Relaxed structures: I4/mcm V5Si3(110) on I-42m Ag2BaGeS4(001)

3 cells of V5Si3(110) on 2 of Ag2BaGeS4(001), with [1-1-3] along [1-10]; the film is strained by +3.1% and −3.2% in the plane and +0.2% along its normal. The learned potential PET-MAD placed the film on the substrate, for up to three pairs of terminations. DFT then relaxed up to 6 Å on each side of the interface, with the rest of the substrate held and the rest of the film rigid, and the same atoms of each slab alone.

The interface (24 Ag, 12 Ba, 12 Ge, 48 S, 36 Si and 60 V atoms), relaxed in r2SCAN+rVV10:
192
Lattice="6.8125 6.8125 0 -6.8125 6.8125 0 0 0 50.4" pbc="T T F"
S 1.258 1.415 7.05
S -1.277 5.429 7.037
S 1.258 8.227 7.05
S -1.277 12.242 7.037
Ag -0.01 3.42 7.133
Ag -0.01 10.233 7.133
Ge -0.007 0.008 8.215
Ge -0.007 6.82 8.215
Ba -3.407 3.408 8.476
Ba 3.406 3.408 8.476
S -5.502 5.57 9.531
S 1.311 5.57 9.531
S -1.315 8.065 9.547
S 5.498 8.065 9.547
Ag -0.001 3.415 10.236
Ag 0 10.227 10.236
Ag -3.41 6.813 10.346
Ag 3.403 6.813 10.346
S 2.094 2.119 11.119
S -2.097 4.698 11.12
S 2.094 8.931 11.119
S -2.097 11.51 11.12
Ba 0 0 12.35
Ge -3.406 3.406 12.35
Ge 3.406 3.406 12.35
Ba 0 6.813 12.35
S -2.113 2.113 13.601
S -4.7 4.7 13.601
S 2.113 4.7 13.601
S -2.113 8.925 13.601
Ag 0 3.406 14.35
Ag -3.406 6.813 14.35
Ag 3.406 6.812 14.35
Ag 0 10.219 14.35
S 1.293 1.293 15.099
S -1.293 5.519 15.099
S 5.519 5.519 15.099
S 1.293 8.106 15.099
Ge 0 0 16.35
Ba -3.406 3.406 16.35
Ba 3.406 3.406 16.35
Ge 0 6.813 16.35
S -1.293 1.293 17.601
S -5.519 5.519 17.601
S 1.293 5.519 17.601
S -1.293 8.106 17.601
Ag 0 3.406 18.351
Ag -3.406 6.813 18.351
Ag 3.406 6.812 18.351
Ag 0 10.219 18.351
S 2.113 2.113 19.1
S -2.113 4.7 19.1
S 4.7 4.7 19.1
S 2.113 8.925 19.1
Ba 0 0 20.351
Ge -3.406 3.406 20.351
Ge 3.406 3.406 20.351
Ba 0 6.813 20.351
S -2.113 2.113 21.602
S -4.7 4.7 21.602
S 2.113 4.7 21.602
S -2.113 8.925 21.602
Ag 0 3.406 22.351
Ag -3.406 6.813 22.351
Ag 3.406 6.812 22.351
Ag 0 10.219 22.351
S 1.293 1.293 23.1
S -1.293 5.519 23.1
S 5.519 5.519 23.1
S 1.293 8.106 23.1
Ge 0 0 24.351
Ba -3.406 3.406 24.351
Ba 3.406 3.406 24.351
Ge 0 6.813 24.351
S -1.333 1.354 25.496
S 1.286 5.47 25.564
S -5.504 5.571 25.649
S -1.327 8.114 25.557
Ag 3.486 6.67 26.277
Ag -3.441 6.901 26.263
Ag 0.188 10.172 26.545
Ag -0.018 3.414 26.567
S -2 11.356 27.089
S 2.183 8.753 27.209
S 2.205 2.285 27.255
S -2.26 4.495 27.335
Ba -0.123 6.759 28.072
Ba 6.567 7.056 28.187
Ge -3.201 10.151 28.755
Ge 3.014 10.171 28.813
Ag -3.969 5.943 28.901
Ag 3.178 6.034 28.987
S -2.565 7.85 29.916
S -2.044 2.146 30.215
S 0.917 2.252 30.341
S 0.562 9.026 30.382
Si 1.689 5.678 31.14
V 1.803 11.06 31.075
V -0.505 4.115 31.152
V 4.028 4.426 31.174
V -4.932 7.063 31.191
Si -0.484 12.455 31.203
Si -2.699 5.514 31.269
V -0.592 7.046 31.255
V 4.083 6.986 31.315
V -0.481 1.249 32.061
V -0.535 10.115 32.14
V -2.821 3.203 32.171
V 1.791 3.325 32.168
V 1.798 8.04 32.158
V -2.751 7.955 32.287
V 2.895 5.671 33.436
Si -2.771 10.23 33.431
Si 1.752 10.251 33.434
Si -0.5 3.371 33.47
V -1.61 5.64 33.494
V 0.631 5.639 33.451
V -3.902 5.666 33.461
V 5.186 5.671 33.468
Si -5.028 7.934 33.474
Si -0.496 7.918 33.498
Si 4.056 7.92 33.52
V 0.64 12.504 33.453
V -0.48 1.206 34.782
V -2.775 3.303 34.785
V 1.783 3.303 34.779
V -2.766 8.031 34.795
V 1.761 8.051 34.766
V -0.492 10.122 34.765
Si -2.772 5.664 35.681
Si 1.783 5.67 35.659
Si -0.494 12.473 35.671
V -0.497 4.273 35.782
V 4.046 4.278 35.775
V -0.487 7.047 35.794
V 4.049 7.049 35.796
V -5.041 7.052 35.782
V 1.778 11.088 35.773
Si 0.641 2.259 36.748
Si -1.63 9.071 36.748
Si 2.912 9.071 36.748
Si -1.629 2.26 36.752
Si -3.9 9.072 36.752
Si 0.642 9.072 36.752
V -2.769 4.278 37.732
V 1.773 4.278 37.732
V -2.767 7.052 37.731
V 1.775 7.052 37.731
V 6.316 7.052 37.731
V -0.498 11.091 37.732
Si -5.04 5.665 37.845
Si -0.498 5.665 37.845
Si 4.044 5.665 37.845
V -0.493 3.297 38.713
V -5.038 8.033 38.71
V -0.496 8.033 38.71
V 4.046 8.033 38.71
V -2.764 10.109 38.713
V 1.778 10.109 38.713
Si -0.495 1.129 40.04
Si -2.765 3.384 40.041
Si 1.777 3.384 40.041
Si -2.766 7.942 40.04
Si 1.776 7.942 40.04
Si -0.494 10.197 40.041
V -3.895 5.662 40.07
V -1.637 5.663 40.073
V 0.646 5.662 40.07
V 2.905 5.662 40.073
V 5.188 5.662 40.07
V 0.634 12.475 40.073
V -0.492 3.295 41.366
V -5.035 8.033 41.367
V -0.493 8.033 41.367
V 4.048 8.033 41.367
V -2.763 10.108 41.366
V 1.778 10.108 41.366
V -2.764 4.288 42.321
V 1.778 4.288 42.321
V -2.764 7.039 42.32
V 1.778 7.039 42.32
V 6.319 7.039 42.32
V -0.493 11.101 42.321
Si -5.035 5.664 42.363
Si -0.493 5.664 42.363
Si 4.049 5.664 42.363
Si -1.627 2.26 43.36
Si 0.644 2.254 43.355
Si -3.897 9.072 43.36
Si -1.627 9.067 43.355
Si 0.644 9.072 43.36
Si 2.915 9.067 43.355

The strained slab of I4/mcm V5Si3(110) alone (36 Si and 60 V atoms), relaxed in r2SCAN+rVV10:
96
Lattice="6.8125 6.8125 0 -6.8125 6.8125 0 0 0 25.6" pbc="T T F"
Si -2.759 5.661 6.694
Si 1.783 5.661 6.694
Si -0.488 12.474 6.694
V -0.488 4.435 6.818
V 4.054 4.435 6.818
V -5.03 6.884 6.819
V -0.488 6.884 6.819
V 4.054 6.884 6.819
V 1.783 11.248 6.818
V -0.489 1.153 7.799
V -2.758 3.356 7.799
V 1.784 3.356 7.799
V -2.76 7.966 7.799
V 1.781 7.966 7.799
V -0.487 10.169 7.799
Si -0.487 3.419 9.013
V -3.89 5.661 9.028
V -1.628 5.66 9.027
V 0.652 5.661 9.028
V 2.913 5.66 9.027
V 5.194 5.661 9.028
Si -5.031 7.902 9.013
Si -0.489 7.902 9.013
Si 4.052 7.902 9.013
Si -2.758 10.232 9.013
Si 1.784 10.232 9.013
V 0.642 12.473 9.027
V -0.489 1.218 10.314
V -2.758 3.291 10.314
V 1.784 3.291 10.314
V -2.76 8.03 10.314
V 1.782 8.03 10.314
V -0.487 10.104 10.314
Si -2.759 5.66 11.232
Si 1.783 5.66 11.232
Si -0.488 12.473 11.232
V -0.488 4.272 11.349
V 4.054 4.272 11.349
V -5.029 7.049 11.349
V -0.488 7.049 11.349
V 4.054 7.049 11.349
V 1.783 11.085 11.349
Si -1.623 2.255 12.309
Si 0.647 2.254 12.305
Si -3.894 9.068 12.309
Si -1.623 9.067 12.305
Si 0.648 9.068 12.309
Si 2.918 9.066 12.305
V -2.762 4.274 13.289
V 1.779 4.274 13.289
V -2.76 7.048 13.288
V 1.781 7.048 13.288
V 6.323 7.048 13.288
V -0.491 11.086 13.289
Si -5.033 5.661 13.402
Si -0.491 5.661 13.402
Si 4.05 5.661 13.402
V -0.486 3.292 14.27
V -5.031 8.028 14.267
V -0.489 8.028 14.267
V 4.052 8.028 14.267
V -2.757 10.104 14.27
V 1.784 10.104 14.27
Si -0.489 1.124 15.597
Si -2.758 3.38 15.597
Si 1.783 3.38 15.597
V -3.889 5.657 15.627
V -1.63 5.658 15.63
V 0.653 5.658 15.627
V 2.912 5.658 15.63
V 5.194 5.657 15.627
Si -2.76 7.937 15.597
Si 1.782 7.937 15.597
Si -0.487 10.192 15.597
V 0.641 12.47 15.63
V -0.486 3.29 16.923
V -5.028 8.028 16.924
V -0.487 8.028 16.924
V 4.055 8.028 16.924
V -2.757 10.103 16.923
V 1.785 10.103 16.923
V -2.757 4.284 17.878
V 1.784 4.284 17.878
Si -5.028 5.659 17.92
Si -0.486 5.659 17.92
Si 4.055 5.659 17.92
V -2.758 7.035 17.877
V 1.784 7.035 17.877
V 6.326 7.035 17.877
V -0.486 11.096 17.878
Si 0.65 2.249 18.912
Si -1.62 2.255 18.917
Si -3.891 9.068 18.917
Si -1.62 9.062 18.912
Si 0.651 9.068 18.917
Si 2.921 9.062 18.912

The interface (24 Ag, 12 Ba, 12 Ge, 48 S, 36 Si and 60 V atoms), relaxed in r2SCAN+rVV10:
192
Lattice="6.8125 6.8125 0 -6.8125 6.8125 0 0 0 50.4" pbc="T T F"
S 1.258 1.415 6.728
S -1.277 5.429 6.714
S 1.258 8.227 6.728
S -1.277 12.242 6.714
Ag -0.01 3.42 6.81
Ag -0.01 10.233 6.81
Ge -0.007 0.008 7.892
Ge -0.007 6.82 7.892
Ba -3.407 3.408 8.154
Ba 3.406 3.408 8.154
S -5.502 5.57 9.208
S 1.311 5.57 9.208
S -1.315 8.065 9.225
S 5.498 8.065 9.225
Ag -0.001 3.415 9.914
Ag 0 10.227 9.914
Ag -3.41 6.813 10.023
Ag 3.403 6.813 10.023
S 2.094 2.119 10.797
S -2.097 4.698 10.798
S 2.094 8.931 10.797
S -2.097 11.51 10.798
Ba 0 0 12.027
Ge -3.406 3.406 12.027
Ge 3.406 3.406 12.027
Ba 0 6.813 12.027
S -2.113 2.113 13.278
S -4.7 4.7 13.278
S 2.113 4.7 13.278
S -2.113 8.925 13.278
Ag 0 3.406 14.028
Ag -3.406 6.813 14.028
Ag 3.406 6.812 14.028
Ag 0 10.219 14.028
S 1.293 1.293 14.777
S -1.293 5.519 14.777
S 5.519 5.519 14.777
S 1.293 8.106 14.777
Ge 0 0 16.028
Ba -3.406 3.406 16.028
Ba 3.406 3.406 16.028
Ge 0 6.813 16.028
S -1.293 1.293 17.279
S -5.519 5.519 17.279
S 1.293 5.519 17.279
S -1.293 8.106 17.279
Ag 0 3.406 18.028
Ag -3.406 6.813 18.028
Ag 3.406 6.812 18.028
Ag 0 10.219 18.028
S 2.113 2.113 18.777
S -2.113 4.7 18.777
S 4.7 4.7 18.777
S 2.113 8.925 18.777
Ba 0 0 20.028
Ge -3.406 3.406 20.028
Ge 3.406 3.406 20.028
Ba 0 6.813 20.028
S -2.113 2.113 21.279
S -4.7 4.7 21.279
S 2.113 4.7 21.279
S -2.113 8.925 21.279
Ag 0 3.406 22.029
Ag -3.406 6.813 22.029
Ag 3.406 6.812 22.029
Ag 0 10.219 22.029
S 1.293 1.293 22.778
S -1.293 5.519 22.778
S 5.519 5.519 22.778
S 1.293 8.106 22.778
Ge 0 0 24.029
Ba -3.406 3.406 24.029
Ba 3.406 3.406 24.029
Ge 0 6.813 24.029
S -1.401 8.107 25.171
S 1.323 12.259 25.193
S 5.504 8.089 25.302
S 1.171 5.518 25.404
Ag -0.135 10.263 25.736
Ag -0.041 3.368 26.058
Ag -3.333 6.606 26.251
Ag 3.415 6.737 26.532
S 2.105 8.923 26.548
S -4.618 8.781 26.667
S -2.18 11.417 26.927
S -2.146 4.679 27.379
Ba -6.682 6.692 27.83
Ba -0.153 7.332 27.902
Ge 2.908 3.566 28.166
Ge 3.345 9.778 28.258
S 1.527 10.994 29.272
Ag 4.047 7.709 29.562
S -2.344 8.988 29.728
S 0.131 2.218 29.925
Ag -1.992 5.358 29.968
Si 5.224 5.574 30.646
S 2.652 5.549 30.731
Si -4.326 5.632 30.674
Si 0.315 5.602 30.728
V -0.741 0.834 31.615
V -3.085 7.649 31.557
Si -0.654 8.953 31.638
V 1.482 10.3 31.611
V -2.966 10.392 31.594
Si 1.591 2.191 31.671
V -0.71 3.515 31.698
V 1.534 7.591 31.696
Si 3.772 9.046 31.723
V -2.993 4.577 32.552
V 1.538 4.56 32.623
V 3.765 6.616 32.583
V -5.392 6.652 32.629
V -0.841 6.632 32.666
V -0.697 11.308 32.652
V 0.387 2.188 33.889
Si -0.763 4.439 33.939
Si 3.827 4.463 33.912
Si -3.093 6.75 33.879
Si 6.028 6.75 33.913
V -1.898 8.977 33.852
V 2.633 8.952 33.931
Si 1.549 11.226 33.897
V -1.887 2.189 33.951
Si 1.485 6.717 33.952
V -4.154 9.04 33.962
V 0.369 8.983 33.971
V 1.519 4.542 35.247
V -3.039 4.561 35.224
V -5.304 6.615 35.218
V -0.779 6.644 35.228
V 3.789 6.636 35.239
V -0.75 11.355 35.237
Si 1.478 2.176 36.137
Si -0.804 8.996 36.136
Si 3.769 9.002 36.138
V -0.781 0.792 36.236
V -0.773 3.573 36.237
V -3.051 7.599 36.227
V 1.495 7.603 36.249
V -3.045 10.392 36.233
V 1.504 10.396 36.23
Si -4.172 5.592 37.206
Si -1.902 5.591 37.201
Si 0.369 5.592 37.206
Si 2.639 5.591 37.201
Si 4.911 5.592 37.206
Si 0.368 12.403 37.201
V -3.039 3.572 38.184
V 1.502 3.572 38.184
V -5.312 7.61 38.185
V -0.77 7.61 38.185
V 3.771 7.61 38.185
V -0.768 10.384 38.184
Si -0.772 2.184 38.302
Si -3.043 8.997 38.302
Si 1.499 8.997 38.302
V -0.758 4.56 39.176
V 3.784 4.56 39.176
V -3.047 6.621 39.177
V 1.494 6.621 39.177
V 6.036 6.62 39.177
V 1.513 11.372 39.176
V -1.909 2.161 40.536
V 0.372 2.201 40.531
Si -3.002 4.44 40.491
Si 1.54 4.44 40.491
Si -5.347 6.736 40.492
Si -0.805 6.736 40.492
Si 3.736 6.736 40.492
V -4.18 8.974 40.536
V -1.899 9.013 40.531
V 0.362 8.974 40.536
V 2.643 9.013 40.531
Si -0.731 11.253 40.491
V -0.718 4.558 41.776
V 3.824 4.558 41.776
V -3.085 6.623 41.773
V 1.456 6.622 41.773
V 5.998 6.622 41.773
V 1.553 11.371 41.776
Si -0.764 2.183 42.806
V -3.014 3.578 42.771
V 1.527 3.578 42.771
V -5.33 7.601 42.773
V -0.788 7.601 42.773
V 3.754 7.601 42.773
Si -3.034 8.995 42.806
Si 1.507 8.995 42.806
V -0.744 10.39 42.771
Si -1.902 5.588 43.687
Si 2.639 5.588 43.687
Si 0.368 12.401 43.687

The strained slab of I4/mcm V5Si3(110) alone (36 Si and 60 V atoms), relaxed in r2SCAN+rVV10:
96
Lattice="6.8125 6.8125 0 -6.8125 6.8125 0 0 0 26.88" pbc="T T F"
Si -4.187 5.59 6.989
Si 0.354 5.59 6.989
Si 4.896 5.589 6.989
Si 1.49 2.182 7.843
Si -0.78 8.996 7.843
Si 3.761 8.995 7.843
V -0.757 3.569 7.884
V -3.072 7.609 7.885
V 1.469 7.609 7.885
V 6.01 7.608 7.885
V -3.029 10.381 7.884
V 1.513 10.383 7.884
V -2.974 4.549 8.868
V 1.568 4.548 8.867
V -5.403 6.628 8.868
V -0.861 6.629 8.868
V 3.681 6.629 8.867
V -0.703 11.361 8.868
V 0.343 2.163 10.15
V -1.927 8.976 10.15
V 2.614 8.975 10.15
V -1.907 2.202 10.151
Si -0.733 4.434 10.15
Si 3.808 4.434 10.15
Si -3.101 6.743 10.15
Si 1.441 6.743 10.15
Si 5.982 6.743 10.151
V -4.178 9.014 10.151
V 0.364 9.014 10.151
Si 1.538 11.246 10.151
V -3.048 4.554 11.46
V 1.494 4.554 11.46
V -5.328 6.623 11.46
V -0.787 6.623 11.46
V 3.755 6.623 11.46
V -0.777 11.367 11.46
Si 1.489 2.183 12.362
Si -0.782 8.995 12.362
Si 3.76 8.995 12.362
V -0.789 0.791 12.471
V -0.775 3.575 12.471
V -3.06 7.603 12.471
V 1.482 7.603 12.471
V -3.046 10.387 12.471
V 1.496 10.387 12.471
Si -4.188 5.59 13.435
Si -1.917 5.589 13.431
Si 0.354 5.59 13.435
Si 2.624 5.589 13.431
Si 4.896 5.59 13.435
Si 0.354 12.401 13.431
V -3.054 3.57 14.414
V 1.487 3.57 14.414
V -5.327 7.608 14.415
V -0.785 7.608 14.415
V 3.756 7.608 14.415
V -0.784 10.382 14.414
Si -0.787 2.182 14.532
Si -3.058 8.995 14.532
Si 1.484 8.995 14.532
V -0.773 4.558 15.406
V 3.769 4.558 15.406
V -3.062 6.619 15.407
V 1.479 6.619 15.407
V 6.021 6.619 15.407
V 1.498 11.37 15.406
Si -3.017 4.438 16.721
Si 1.525 4.438 16.721
Si -5.362 6.734 16.722
Si -0.82 6.734 16.722
Si 3.721 6.734 16.722
Si -0.746 11.251 16.721
V -1.924 2.159 16.765
V 0.357 2.199 16.761
V -4.195 8.972 16.765
V -1.913 9.011 16.761
V 0.346 8.972 16.765
V 2.628 9.011 16.761
V -0.733 4.556 18.006
V 3.809 4.556 18.006
V -3.1 6.621 18.003
V 1.441 6.62 18.003
V 5.983 6.62 18.003
V 1.538 11.369 18.006
Si -0.779 2.181 19.035
V -3.03 3.576 19.001
V 1.512 3.576 19.001
V -5.345 7.599 19.003
V -0.803 7.599 19.003
V 3.739 7.599 19.003
Si -3.049 8.993 19.035
Si 1.492 8.993 19.035
V -0.759 10.388 19.001
Si -1.917 5.586 19.917
Si 2.624 5.586 19.917
Si 0.353 12.399 19.917

The interface (24 Ag, 12 Ba, 12 Ge, 48 S, 36 Si and 60 V atoms), relaxed in r2SCAN+rVV10:
192
Lattice="6.8125 6.8125 0 -6.8125 6.8125 0 0 0 50.4" pbc="T T F"
S 1.258 1.415 7.009
S -1.277 5.429 6.996
S 1.258 8.227 7.009
S -1.277 12.242 6.996
Ag -0.01 3.42 7.092
Ag -0.01 10.233 7.092
Ge -0.007 0.008 8.174
Ge -0.007 6.82 8.174
Ba -3.407 3.408 8.435
Ba 3.406 3.408 8.435
S -5.502 5.57 9.49
S 1.311 5.57 9.49
S -1.315 8.065 9.507
S 5.498 8.065 9.507
Ag -0.001 3.415 10.196
Ag 0 10.227 10.196
Ag -3.41 6.813 10.305
Ag 3.403 6.813 10.305
S 2.094 2.119 11.079
S -2.097 4.698 11.08
S 2.094 8.931 11.079
S -2.097 11.51 11.08
Ba 0 0 12.309
Ge -3.406 3.406 12.309
Ge 3.406 3.406 12.309
Ba 0 6.813 12.309
S -2.113 2.113 13.56
S -4.7 4.7 13.56
S 2.113 4.7 13.56
S -2.113 8.925 13.56
Ag 0 3.406 14.309
Ag -3.406 6.813 14.309
Ag 3.406 6.812 14.309
Ag 0 10.219 14.309
S 1.293 1.293 15.059
S -1.293 5.519 15.059
S 5.519 5.519 15.059
S 1.293 8.106 15.059
Ge 0 0 16.31
Ba -3.406 3.406 16.31
Ba 3.406 3.406 16.31
Ge 0 6.813 16.31
S -1.293 1.293 17.561
S -5.519 5.519 17.561
S 1.293 5.519 17.561
S -1.293 8.106 17.561
Ag 0 3.406 18.31
Ag -3.406 6.813 18.31
Ag 3.406 6.812 18.31
Ag 0 10.219 18.31
S 2.113 2.113 19.059
S -2.113 4.7 19.059
S 4.7 4.7 19.059
S 2.113 8.925 19.059
Ba 0 0 20.31
Ge -3.406 3.406 20.31
Ge 3.406 3.406 20.31
Ba 0 6.813 20.31
S -2.113 2.113 21.561
S -4.7 4.7 21.561
S 2.113 4.7 21.561
S -2.113 8.925 21.561
Ag 0 3.406 22.311
Ag -3.406 6.813 22.311
Ag 3.406 6.812 22.311
Ag 0 10.219 22.311
S 1.293 1.293 23.06
S -1.293 5.519 23.06
S 5.519 5.519 23.06
S 1.293 8.106 23.06
Ge 0 0 24.311
Ba -3.406 3.406 24.311
Ba 3.406 3.406 24.311
Ge 0 6.813 24.311
S 1.389 5.535 25.466
S -1.248 8.118 25.594
S 5.497 8.083 25.557
S 1.275 12.294 25.558
Ag -0.008 3.412 26.224
Ag 0.069 10.168 26.212
Ag -3.373 6.782 26.379
Ag 3.36 7.004 26.543
S 2.05 2.103 26.949
S -2.067 4.672 26.976
S 4.558 4.763 27.194
S 2.139 9.047 27.354
Ba 0.199 6.509 28.184
Ba -6.741 6.757 28.246
Ge -3.44 10.013 28.375
Ge -3.46 3.78 28.573
S -1.963 8.464 29.046
Ag 3.622 6.115 29.274
S -1.783 2.482 29.657
Ag -3.812 5.633 30.244
S 2.204 4.084 30.258
S -0.033 11.087 30.491
Si 4.273 7.677 31.062
Si -4.863 7.752 31.096
Si -2.518 7.885 31.102
Si 1.939 7.732 31.154
Si -0.267 7.519 31.342
Si -0.251 0.887 31.375
V 3.095 5.589 32.068
V -1.478 2.924 32.159
V -1.505 5.611 32.244
V 0.8 9.702 32.197
V -3.774 9.767 32.218
Si -1.53 11.091 32.195
V 0.816 12.443 32.238
Si -3.71 4.187 32.299
Si 0.685 4.278 32.301
V -3.702 6.62 33.107
V 3.136 8.648 33.106
V 0.889 1.892 33.224
V 0.881 6.623 33.236
V 5.361 6.62 33.205
V -1.425 8.738 33.168
V -0.312 11.062 34.433
Si -1.425 2.034 34.482
V 1.986 4.243 34.474
V 4.236 4.248 34.53
V -2.572 4.275 34.499
Si -5.975 6.521 34.507
Si -1.438 6.545 34.502
Si 3.113 6.498 34.458
Si -3.675 8.781 34.493
Si 0.848 8.81 34.495
V 1.953 11.082 34.511
V -0.307 4.283 34.561
V 0.839 1.905 35.821
V -3.707 6.624 35.824
V 0.853 6.615 35.819
V 5.37 6.636 35.8
V -1.428 8.708 35.832
V 3.118 8.691 35.821
Si -3.687 4.256 36.701
Si 0.854 4.256 36.701
Si -1.417 11.068 36.701
V -1.418 2.869 36.812
V -1.42 5.643 36.814
V 3.122 5.643 36.814
V -3.689 9.682 36.812
V 0.852 9.682 36.812
V 0.851 12.456 36.814
Si -0.284 0.85 37.792
Si -4.825 7.664 37.797
Si -2.555 7.663 37.792
Si -0.283 7.664 37.797
Si 1.987 7.663 37.792
Si 4.258 7.664 37.797
V 0.85 2.877 38.753
V -3.694 5.637 38.753
V 0.848 5.637 38.753
V 5.389 5.637 38.753
V -1.421 9.689 38.753
V 3.12 9.689 38.753
Si -1.424 4.256 38.886
Si 3.118 4.256 38.886
Si 0.847 11.069 38.886
V -1.418 1.879 39.767
V -5.965 6.632 39.767
V -1.423 6.632 39.767
V 3.119 6.632 39.767
V -3.689 8.692 39.767
V 0.853 8.692 39.767
Si 0.852 1.996 41.071
V -2.566 4.255 41.115
V -0.279 4.253 41.112
V 1.976 4.255 41.115
Si -3.696 6.513 41.071
Si 0.846 6.513 41.071
Si 5.388 6.513 41.071
Si -1.419 8.809 41.071
Si 3.123 8.809 41.071
V -2.55 11.066 41.112
V -0.295 11.067 41.115
V 1.992 11.066 41.112
V -1.419 1.922 42.326
V -5.966 6.59 42.328
V -1.424 6.59 42.328
V 3.118 6.59 42.328
V -3.69 8.734 42.326
V 0.852 8.734 42.326
V 0.851 2.941 43.281
V -3.69 5.57 43.282
V 0.852 5.57 43.282
V 5.393 5.57 43.282
V -1.42 9.754 43.281
V 3.122 9.754 43.281
Si -1.42 4.257 43.417
Si 3.121 4.257 43.417
Si 0.851 11.069 43.417

The strained slab of I4/mcm V5Si3(110) alone (36 Si and 60 V atoms), relaxed in r2SCAN+rVV10:
96
Lattice="6.8125 6.8125 0 -6.8125 6.8125 0 0 0 25.6" pbc="T T F"
Si -0.275 0.834 6.677
Si -4.817 7.647 6.676
Si -2.546 7.647 6.677
Si -0.275 7.647 6.676
Si 1.996 7.647 6.677
Si 4.266 7.647 6.676
Si -3.682 4.24 7.671
Si 0.86 4.24 7.671
Si -1.411 11.053 7.671
V -1.411 2.897 7.755
V -1.411 5.584 7.755
V 3.131 5.584 7.755
V -3.682 9.71 7.755
V 0.86 9.71 7.755
V 0.86 12.396 7.755
V 0.86 1.911 8.647
V -3.682 6.57 8.647
V 0.86 6.57 8.647
V 5.402 6.57 8.647
V -1.411 8.724 8.647
V 3.131 8.724 8.647
Si -1.41 1.958 9.999
V -2.533 4.24 9.989
V -0.288 4.241 9.99
V 2.009 4.24 9.989
Si -5.953 6.523 9.999
Si -1.412 6.523 9.999
Si 3.13 6.523 9.999
Si -3.681 8.771 9.999
Si 0.861 8.771 9.999
V -2.559 11.053 9.99
V -0.262 11.053 9.989
V 1.983 11.053 9.99
V 0.861 1.872 11.332
V -3.683 6.609 11.332
V 0.859 6.609 11.332
V 5.4 6.609 11.332
V -1.41 8.685 11.332
V 3.132 8.685 11.332
Si -3.679 4.24 12.199
Si 0.863 4.24 12.199
Si -1.408 11.053 12.199
V -1.41 2.854 12.311
V -1.412 5.628 12.312
V 3.13 5.628 12.312
V -3.681 9.666 12.311
V 0.861 9.666 12.311
V 0.859 12.44 12.312
Si -0.276 0.835 13.291
Si -4.817 7.648 13.296
Si -2.546 7.647 13.291
Si -0.275 7.648 13.296
Si 1.995 7.647 13.291
Si 4.267 7.648 13.296
V 0.858 2.861 14.252
V -3.686 5.622 14.252
V 0.856 5.622 14.252
V 5.398 5.622 14.252
V -1.413 9.674 14.252
V 3.129 9.674 14.252
Si -1.416 4.241 14.385
Si 3.126 4.241 14.385
Si 0.855 11.053 14.385
V -1.409 1.864 15.266
V -5.957 6.617 15.265
V -1.415 6.617 15.265
V 3.127 6.617 15.265
V -3.68 8.676 15.266
V 0.861 8.676 15.266
Si 0.86 1.981 16.569
V -2.558 4.239 16.613
V -0.271 4.238 16.611
V 1.984 4.239 16.613
Si -3.688 6.497 16.57
Si 0.854 6.497 16.57
Si 5.396 6.497 16.57
Si -1.411 8.793 16.569
Si 3.131 8.793 16.569
V -2.542 11.05 16.611
V -0.287 11.052 16.613
V 2 11.05 16.611
V -1.411 1.906 17.825
V -5.957 6.574 17.826
V -1.416 6.574 17.826
V 3.126 6.574 17.826
V -3.682 8.719 17.825
V 0.86 8.719 17.825
V 0.859 2.926 18.779
V -3.682 5.555 18.781
V 0.86 5.555 18.781
V 5.402 5.555 18.781
V -1.412 9.738 18.779
V 3.13 9.738 18.779
Si -1.412 4.241 18.916
Si 3.13 4.241 18.916
Si 0.859 11.054 18.916
